Relaxed structures from a DFT study of Fe on Ga's site at the Ga core of the 90° Shockley partial in GaAs (F-43m)

They can include metastable forms and reference structures, such as a clean host or a free molecule. Learned potentials proposed many of the starting structures, and made any amorphous part.

The defect in the dipole's cell (As288FeGa287, charge +2, net moment 3 μB), relaxed in r2SCAN:
576
Lattice="19.6274 -19.6999 0.0151 21.968 19.6999 -0.0305 0 0 16.0337" pbc="T T T"
As 20.446 -16.824 0.014
Ga 22.733 -15.989 0.015
As 15.682 -13.536 0.013
As 22.627 -13.535 0.011
Ga 18.002 -12.711 0.014
Ga 24.906 -12.675 0.006
As 10.98 -10.264 0.022
As 17.969 -10.251 0.009
As 24.88 -10.233 0.003
Ga 20.288 -9.434 0.007
As 20.322 -6.976 0.005
As 27.201 -6.982 0
Ga 15.697 -6.15 0.003
Ga 22.639 -6.152 0.002
Ga 29.506 -6.194 0.018
Ga 8.621 -6.113 0.017
As 15.812 -3.688 0
As 22.757 -3.692 -0.002
As 29.563 -3.738 0.011
As 8.554 -3.636 0.016
Ga 3.825 -2.872 0.015
Ga 18.174 -2.876 0
As 18.481 -0.427 0.007
Ga 1.124 0.42 0.022
As 35.45 2.823 0.004
As 21.124 2.869 -0.007
Ga 23.462 3.709 -0.008
Ga 37.762 3.707 -0.01
As 30.599 6.098 0.03
As 16.679 6.161 -0.001
As 23.577 6.163 -0.004
Ga 32.938 6.946 0
Ga 18.985 6.975 -0.006
Ga 25.91 6.976 0.001
As 12.138 9.428 -0.013
As 19.015 9.426 0.001
As 25.952 9.44 -0.002
Ga 14.435 10.216 0.024
Ga 21.316 10.257 -0.007
Ga 28.28 10.262 0.011
As 21.284 12.714 -0.01
As 28.267 12.734 -0.005
Ga 16.694 13.467 -0.01
Ga 23.589 13.538 -0.012
As 23.487 15.996 -0.021
Ga 18.858 16.798 -0.019
As 3.477 -0.419 0.078
Ga 8.112 0.471 0.08
Ga 13.824 0.605 0.117
Ga 30.585 3.614 0.084
As 14.409 12.652 0.068
Ga 31.876 -3.013 0.215
As 32.435 -0.625 0.725
Fe 11.42 0.662 1.51
As 34.729 -0.618 1.741
As 12.214 -3.595 1.895
As 28.786 -0.475 1.945
Ga 24.311 0.427 1.929
As 10.94 2.979 1.928
As 16.991 -16.818 2.013
Ga 19.294 -15.984 2.017
As 19.174 -13.533 2.014
As 26.052 -13.502 1.997
Ga 14.472 -12.753 2.018
Ga 21.476 -12.711 2.012
As 14.466 -10.27 2.012
As 21.44 -10.258 2.008
As 28.307 -10.244 1.992
Ga 30.617 -9.496 2.001
Ga 9.814 -9.412 2.03
Ga 16.8 -9.44 2.015
Ga 23.74 -9.43 2.008
As 30.607 -7.072 2.007
As 16.838 -6.97 2.018
As 23.768 -6.979 2.004
As 9.826 -6.919 2.019
Ga 19.175 -6.157 2.01
Ga 26.072 -6.169 2
Ga 12.17 -6.085 1.962
As 5.044 -3.672 2.025
As 19.296 -3.696 2.012
As 26.163 -3.714 1.996
Ga 35.11 -3.036 2.008
Ga 21.635 -2.861 1.998
Ga 28.468 -2.931 2.011
Ga 14.631 -2.849 1.98
As 14.993 -0.398 2.034
As 21.948 -0.413 1.979
Ga 4.678 0.433 2.049
Ga 17.368 0.42 1.997
Ga 39.287 0.431 1.973
As 4.256 2.875 2.004
As 17.672 2.864 1.995
As 24.624 2.872 1.983
Ga 34.157 3.567 2.009
Ga 19.995 3.696 1.994
Ga 27.002 3.667 1.995
Ga 6.505 3.76 1.968
Ga 13.193 3.839 1.995
As 20.112 6.149 1.999
As 27.082 6.135 1.999
As 34.102 6.067 1.996
As 13.261 6.252 2.002
Ga 29.432 6.933 2.04
Ga 8.702 7.03 1.951
Ga 15.572 6.988 2.009
Ga 22.427 6.984 1.999
As 15.581 9.422 2.024
As 22.47 9.443 1.999
As 29.459 9.421 2.015
Ga 17.873 10.241 2.006
Ga 24.787 10.267 2
As 17.837 12.688 2.006
As 24.769 12.73 1.995
Ga 20.123 13.523 1.995
Ga 27.088 13.562 2
As 20.016 15.976 1.984
Ga 22.297 16.814 1.981
As 21.981 19.272 1.986
Ga 32.894 -6.297 2.115
Ga 7.368 -2.813 2.055
As 31.708 2.769 2.137
As 32.857 -3.868 2.24
As 7.104 -0.346 2.159
Ga 31.032 0.396 2.452
As 11.589 -0.372 3.717
As 38.089 -0.431 3.915
Ga 27.638 0.405 3.899
Ga 35.701 0.413 3.879
As 20.451 -16.824 4.018
Ga 22.737 -15.987 4.02
As 15.679 -13.548 4.016
As 22.621 -13.54 4.016
Ga 18 -12.721 4.015
Ga 24.908 -12.714 4.013
As 10.98 -10.275 4.028
As 17.972 -10.262 4.013
As 24.866 -10.271 4.01
Ga 27.158 -9.467 4
Ga 13.304 -9.408 4.01
Ga 20.289 -9.441 4.011
As 20.326 -6.984 4.008
As 27.157 -7.037 4.005
As 13.323 -6.917 3.993
Ga 29.467 -6.328 4.011
Ga 22.639 -6.154 4.005
Ga 8.664 -6.053 4.032
Ga 15.676 -6.119 4.017
As 29.459 -3.915 4
As 36.244 -3.767 4.031
As 22.754 -3.699 3.998
As 15.761 -3.646 4.022
As 8.672 -3.544 4.037
Ga 3.803 -2.884 4.019
Ga 18.143 -2.857 4.007
Ga 25.069 -2.874 3.995
Ga 11.116 -2.808 3.953
As 3.488 -0.424 4.008
As 18.437 -0.406 4.032
As 25.335 -0.422 3.967
Ga 1.152 0.424 3.993
Ga 20.816 0.422 3.994
As 28.142 2.826 4.022
As 14.263 2.899 3.975
As 21.128 2.869 3.992
As 35.421 2.854 3.996
As 7.601 3.009 4.009
Ga 16.577 3.697 4.005
Ga 23.47 3.7 3.988
Ga 37.76 3.695 3.979
Ga 9.864 3.86 3.955
As 16.674 6.146 4.013
As 23.584 6.16 3.997
As 9.842 6.273 3.96
Ga 32.939 6.932 4.009
Ga 12.138 7.038 4.009
Ga 18.979 6.966 4.005
Ga 25.918 6.979 4
As 19.012 9.416 4.006
As 25.963 9.448 4
As 12.131 9.459 4.01
Ga 14.443 10.202 4.037
Ga 21.311 10.251 4.004
Ga 28.295 10.28 4.011
As 21.279 12.707 3.999
As 28.299 12.765 4.002
Ga 16.695 13.484 4.018
Ga 23.581 13.53 3.996
As 23.472 15.987 3.987
Ga 18.86 16.817 3.98
Ga 13.938 0.456 4.072
Ga 30.568 3.605 4.132
As 30.593 6.091 4.073
As 14.427 12.629 4.078
Ga 31.669 -3.041 4.244
Ga 8.021 0.619 4.25
As 31.15 -0.637 4.772
Ga 10.383 0.636 5.549
As 28.844 -0.621 5.759
As 34.786 -0.481 5.928
Ga 39.265 0.419 5.927
As 10.936 2.979 5.94
As 16.968 -16.827 6.016
Ga 19.278 -15.996 6.02
As 19.163 -13.542 6.022
As 26.046 -13.499 6.03
Ga 14.51 -12.712 6.021
Ga 21.468 -12.72 6.022
As 21.431 -10.266 6.018
As 14.486 -10.245 6.009
As 28.307 -10.24 6.008
Ga 30.61 -9.471 6.032
Ga 9.815 -9.418 6.034
Ga 16.815 -9.429 6.014
Ga 23.73 -9.44 6.012
As 16.852 -6.967 6.006
As 23.754 -6.991 6.012
As 30.605 -7.044 6.038
As 9.825 -6.926 6.035
Ga 19.184 -6.153 6.008
Ga 26.057 -6.196 6.01
Ga 12.169 -6.083 6.015
As 26.123 -3.752 6.008
As 5.005 -3.708 6.021
As 19.305 -3.696 5.998
As 12.219 -3.588 6.015
Ga 28.423 -3.024 5.984
Ga 7.318 -2.858 6.027
Ga 21.642 -2.863 6.001
Ga 35.086 -2.944 6.018
Ga 14.625 -2.792 6.049
As 21.948 -0.414 5.991
Ga 4.508 0.434 6.035
Ga 24.278 0.438 5.983
As 4.24 2.885 6.015
As 17.684 2.865 6.008
As 24.604 2.881 6.001
Ga 20.006 3.691 5.999
Ga 26.966 3.694 5.997
Ga 34.238 3.684 6.039
Ga 6.498 3.764 6.043
Ga 13.243 3.754 6
As 20.118 6.148 6.007
As 34.156 6.145 6.013
As 13.255 6.191 6
As 27.07 6.153 6.011
Ga 8.7 7.029 5.983
Ga 15.559 6.974 6.021
Ga 22.432 6.976 6.002
Ga 29.416 6.96 6.049
As 15.577 9.412 6.039
As 22.469 9.434 6.006
As 29.453 9.437 6.024
Ga 17.874 10.227 6.011
Ga 24.785 10.252 6.005
As 17.846 12.671 6.009
As 24.755 12.713 6
Ga 20.125 13.531 6.001
Ga 27.071 13.532 6.002
As 20.017 15.988 5.989
Ga 22.301 16.824 5.99
As 21.999 19.284 5.962
Ga 32.903 -6.285 6.092
As 6.819 -0.423 6.108
Ga 17.291 0.425 6.052
As 32.871 -3.853 6.172
As 14.883 -0.333 6.175
As 31.909 2.821 6.152
Ga 32.555 0.441 6.459
As 10.157 -0.427 7.753
Ga 10.823 -2.828 7.934
As 25.483 -0.417 7.929
Ga 27.884 0.418 7.893
Ga 35.944 0.388 7.883
As 20.437 -16.827 8.027
Ga 22.721 -15.99 8.033
As 15.684 -13.538 8.029
As 22.623 -13.536 8.026
Ga 18.004 -12.713 8.03
Ga 24.9 -12.673 8.022
As 10.981 -10.266 8.041
As 17.97 -10.252 8.024
As 24.877 -10.231 8.017
Ga 13.314 -9.433 8.017
Ga 20.288 -9.434 8.022
Ga 27.177 -9.421 8.01
As 13.355 -6.958 7.995
As 20.322 -6.974 8.018
As 27.199 -6.977 8.017
Ga 29.505 -6.192 8.035
Ga 8.595 -6.145 8.041
Ga 15.701 -6.148 8.012
Ga 22.638 -6.149 8.016
As 36.237 -3.791 8.005
As 8.508 -3.684 8.047
As 15.824 -3.687 8.001
As 22.756 -3.688 8.01
As 29.563 -3.736 8.028
Ga 3.819 -2.874 8.036
Ga 18.184 -2.87 8.008
Ga 25.076 -2.859 8.006
As 18.513 -0.424 7.992
As 38.247 -0.436 7.969
Ga 1.133 0.419 8.028
Ga 20.837 0.424 7.986
As 35.452 2.822 8.021
As 7.627 2.892 8.022
As 21.132 2.871 8.006
As 28.176 2.855 7.98
As 14.363 3.008 8.016
Ga 23.465 3.708 8.005
Ga 37.765 3.705 8.007
Ga 9.86 3.806 7.968
Ga 16.646 3.764 8.015
As 30.598 6.097 8.048
As 9.837 6.23 7.976
As 16.712 6.195 8.022
As 23.577 6.161 8.012
Ga 32.938 6.945 8.018
Ga 12.136 7.003 8.003
Ga 19.007 6.998 8.013
Ga 25.908 6.971 8.017
As 12.134 9.427 8.007
As 19.026 9.443 8.019
As 25.945 9.432 8.016
Ga 14.433 10.216 8.044
Ga 28.271 10.246 8.029
Ga 21.324 10.267 8.01
As 21.287 12.722 8.007
As 28.246 12.712 8.015
Ga 16.695 13.468 8.007
Ga 23.59 13.541 8.006
As 23.483 15.998 7.997
Ga 18.861 16.799 7.998
As 3.492 -0.417 8.081
Ga 7.886 0.424 8.128
Ga 30.583 3.613 8.101
As 14.409 12.652 8.085
Ga 31.876 -3.013 8.232
Ga 13.878 0.629 8.268
As 32.436 -0.624 8.743
Ga 11.65 0.628 9.336
As 34.732 -0.617 9.758
As 12.249 -3.59 9.88
Ga 24.312 0.428 9.944
As 10.972 2.943 9.928
As 16.993 -16.819 10.031
Ga 19.295 -15.986 10.037
As 19.174 -13.534 10.032
As 26.041 -13.496 10.011
Ga 14.473 -12.755 10.034
Ga 21.476 -12.712 10.031
As 14.469 -10.273 10.027
As 21.439 -10.257 10.025
As 28.302 -10.239 10.008
Ga 30.613 -9.492 10.018
Ga 9.817 -9.408 10.049
Ga 16.802 -9.44 10.03
Ga 23.738 -9.427 10.024
As 30.606 -7.069 10.024
As 16.841 -6.971 10.029
As 23.765 -6.976 10.02
As 9.832 -6.915 10.037
Ga 19.176 -6.155 10.024
Ga 26.069 -6.165 10.018
Ga 12.18 -6.076 9.965
As 5.029 -3.68 10.049
As 19.3 -3.693 10.024
As 26.159 -3.71 10.012
Ga 35.111 -3.035 10.025
Ga 21.638 -2.858 10.013
Ga 28.465 -2.929 10.028
Ga 14.685 -2.818 9.987
As 28.78 -0.472 9.961
As 15.211 -0.404 10.041
As 21.953 -0.409 9.99
Ga 17.498 0.418 10.027
Ga 39.302 0.43 9.991
As 4.233 2.871 10.022
As 17.715 2.872 10.015
As 24.625 2.873 10.001
Ga 34.158 3.567 10.026
Ga 20.019 3.704 10.016
Ga 27.002 3.667 10.013
Ga 6.474 3.768 9.992
Ga 13.211 3.84 9.986
As 27.083 6.136 10.017
As 34.102 6.066 10.013
As 20.127 6.157 10.017
As 13.273 6.253 10.02
Ga 8.691 7.036 9.969
Ga 15.578 6.998 10.025
Ga 22.436 6.989 10.017
As 15.585 9.43 10.042
As 22.473 9.445 10.017
As 29.461 9.422 10.033
Ga 17.877 10.248 10.024
Ga 24.788 10.267 10.019
As 17.84 12.694 10.024
As 24.764 12.728 10.014
Ga 20.126 13.527 10.014
Ga 27.081 13.557 10.022
As 20.019 15.981 10.002
Ga 22.3 16.818 10.002
As 22.004 19.277 10.008
Ga 32.894 -6.296 10.132
Ga 7.344 -2.813 10.089
Ga 4.643 0.426 10.095
Ga 29.433 6.934 10.058
As 7.015 -0.358 10.243
As 31.706 2.769 10.154
As 32.858 -3.867 10.258
Ga 31.028 0.396 10.467
As 11.788 -0.384 11.622
Ga 11.186 -2.77 11.929
As 38.095 -0.43 11.931
Ga 27.634 0.405 11.918
Ga 35.705 0.414 11.895
Ga 9.837 3.837 11.934
As 20.449 -16.826 12.043
Ga 22.735 -15.991 12.047
As 15.68 -13.547 12.035
As 22.621 -13.542 12.037
Ga 18.001 -12.72 12.034
Ga 24.905 -12.71 12.03
As 10.982 -10.274 12.046
As 17.971 -10.26 12.031
As 24.864 -10.267 12.027
Ga 27.156 -9.464 12.017
Ga 13.306 -9.407 12.023
Ga 20.289 -9.44 12.029
As 20.324 -6.982 12.026
As 27.156 -7.034 12.022
As 13.33 -6.918 11.999
Ga 29.466 -6.326 12.028
Ga 22.637 -6.152 12.024
Ga 15.683 -6.125 12.031
Ga 8.676 -6.022 12.044
As 29.458 -3.913 12.016
As 36.245 -3.765 12.049
As 15.783 -3.656 12.033
As 22.751 -3.696 12.018
As 8.707 -3.509 12.048
Ga 3.802 -2.879 12.045
Ga 18.162 -2.857 12.027
Ga 25.067 -2.872 12.014
As 25.33 -0.419 11.988
Ga 1.161 0.423 12.035
Ga 14.068 0.408 12.018
Ga 20.862 0.423 12.032
As 28.141 2.827 12.04
As 14.286 2.878 11.965
As 21.142 2.872 12.018
As 35.423 2.855 12.013
As 7.57 3.002 12.009
Ga 16.58 3.696 12.007
Ga 23.478 3.704 12.011
Ga 37.762 3.696 11.997
As 16.682 6.147 12.024
As 23.59 6.164 12.017
As 9.842 6.259 11.959
Ga 32.94 6.933 12.027
Ga 12.133 7.04 12.012
Ga 18.984 6.968 12.018
Ga 25.923 6.984 12.018
As 19.015 9.418 12.022
As 12.129 9.461 12.024
As 25.969 9.454 12.018
Ga 21.313 10.254 12.021
Ga 28.301 10.291 12.028
As 21.28 12.709 12.018
As 28.31 12.777 12.018
Ga 16.695 13.485 12.035
Ga 23.582 13.533 12.016
As 23.472 15.989 12.008
Ga 18.861 16.818 11.999
As 3.495 -0.419 12.075
As 18.509 -0.412 12.073
Ga 30.567 3.606 12.15
As 30.594 6.092 12.091
Ga 14.442 10.204 12.053
As 14.427 12.63 12.095
Ga 31.668 -3.04 12.26
Ga 8.07 0.616 12.294
As 31.148 -0.637 12.787
Ga 10.34 0.653 13.239
As 28.843 -0.621 13.777
As 34.784 -0.481 13.942
Ga 39.261 0.42 13.949
As 10.924 2.958 13.91
Ga 13.202 3.751 13.944
As 16.969 -16.826 14.037
Ga 19.279 -15.995 14.043
As 19.164 -13.541 14.042
As 26.049 -13.491 14.047
Ga 14.51 -12.709 14.039
Ga 21.469 -12.72 14.041
As 21.431 -10.265 14.037
As 14.485 -10.241 14.027
As 28.309 -10.243 14.02
Ga 30.611 -9.47 14.046
Ga 9.817 -9.41 14.049
Ga 16.815 -9.428 14.034
Ga 23.731 -9.44 14.03
As 16.85 -6.966 14.028
As 23.753 -6.991 14.03
As 9.833 -6.915 14.044
Ga 19.184 -6.155 14.03
Ga 26.057 -6.197 14.028
Ga 12.179 -6.085 14.021
As 26.122 -3.752 14.026
As 5.026 -3.695 14.036
As 19.306 -3.697 14.026
As 12.24 -3.597 14.009
Ga 28.422 -3.025 14.002
Ga 21.643 -2.864 14.026
Ga 35.085 -2.944 14.034
Ga 7.338 -2.819 14.038
As 21.959 -0.416 14.037
Ga 24.286 0.439 14.015
As 4.25 2.88 14.04
As 17.677 2.865 14.02
As 24.608 2.882 14.024
Ga 20.004 3.693 14.02
Ga 26.969 3.696 14.018
Ga 6.501 3.774 14.033
As 20.116 6.148 14.024
As 34.156 6.146 14.029
As 13.254 6.188 13.999
As 27.072 6.157 14.03
Ga 8.705 7.025 13.98
Ga 15.556 6.971 14.025
Ga 22.432 6.978 14.021
As 22.471 9.436 14.023
As 29.456 9.443 14.04
Ga 17.872 10.224 14.027
Ga 24.788 10.257 14.022
As 17.845 12.669 14.027
As 24.763 12.719 14.018
Ga 20.123 13.529 14.019
Ga 27.08 13.546 14.016
As 20.016 15.987 14.008
Ga 22.299 16.823 14.01
As 21.99 19.283 13.989
As 30.605 -7.044 14.055
Ga 32.902 -6.284 14.109
Ga 14.638 -2.826 14.056
Ga 4.554 0.428 14.11
Ga 17.334 0.425 14.071
Ga 34.238 3.684 14.055
Ga 29.418 6.964 14.067
As 15.577 9.408 14.054
As 32.87 -3.852 14.188
As 6.874 -0.393 14.177
As 14.926 -0.368 14.152
As 31.909 2.821 14.168
Ga 32.554 0.441 14.474
As 10.557 -0.335 15.59
Ga 10.89 -2.793 15.941
Ga 27.89 0.418 15.913
Ga 35.938 0.388 15.899
Ga 9.872 3.82 15.933
Ga 13.312 -9.428 16.036
Ga 27.181 -9.426 16.025
As 13.349 -6.951 16.016
As 36.235 -3.793 16.022
Ga 25.078 -2.861 16.026
As 25.492 -0.42 15.954
As 38.237 -0.438 15.985
Ga 20.821 0.423 16.023
As 7.65 2.908 16.02
As 28.179 2.855 15.998
As 14.257 2.998 16.011
Ga 16.595 3.718 16.02
As 9.848 6.241 15.982
Ga 12.145 7.004 16.005
